Relaxed crystal structures

KCuZn2S3 (P42/mmc), relaxed in r2SCAN:
{"group": "P4_2/mmc", "cell": {"a": 6.617, "c": 6.674}, "sites": [["K", "2c", 0, 0.5, 0], ["Cu", "2e", 0, 0, 0.25], ["Zn", "4k", 0.2394, 0.5, 0.5], ["S", "4j", 0.2449, 0, 0], ["S", "2f", 0.5, 0.5, 0.25]]}

KCuCd3S4 (Cm), relaxed in r2SCAN:
{"group": "Im", "cell": {"a": 10.287, "b": 4.062, "c": 10.465, "beta": 85.42}, "sites": [["K", "2a", 0, 0, 0], ["Cu", "2a", 0.1726, 0, 0.455], ["Cd", "2a", 0.6426, 0, 0.1559], ["Cd", "2a", 0.805, 0, 0.7019], ["Cd", "2a", 0.3639, 0, 0.8793], ["S", "2a", 0.4267, 0, 0.2762], ["S", "2a", 0.7443, 0, 0.4768], ["S", "2a", 0.6104, 0, 0.8868], ["S", "2a", 0.2937, 0, 0.6432]]}

KCuHgS2 (I-4m2), relaxed in r2SCAN:
{"group": "I-4m2", "cell": {"a": 4.046, "c": 13.696}, "sites": [["K", "2a", 0, 0, 0], ["Cu", "2c", 0, 0.5, 0.25], ["Hg", "2d", 0, 0.5, 0.75], ["S", "4e", 0, 0, 0.3654]]}
